Relaxed crystal structures

Hf6O (R-3), relaxed in r2SCAN:
{"group": "R-3", "cell": {"a": 5.551, "c": 15.281}, "sites": [["Hf", "18f", -0.0003, 0.3311, 0.9137], ["O", "3a", 0, 0, 0]]}
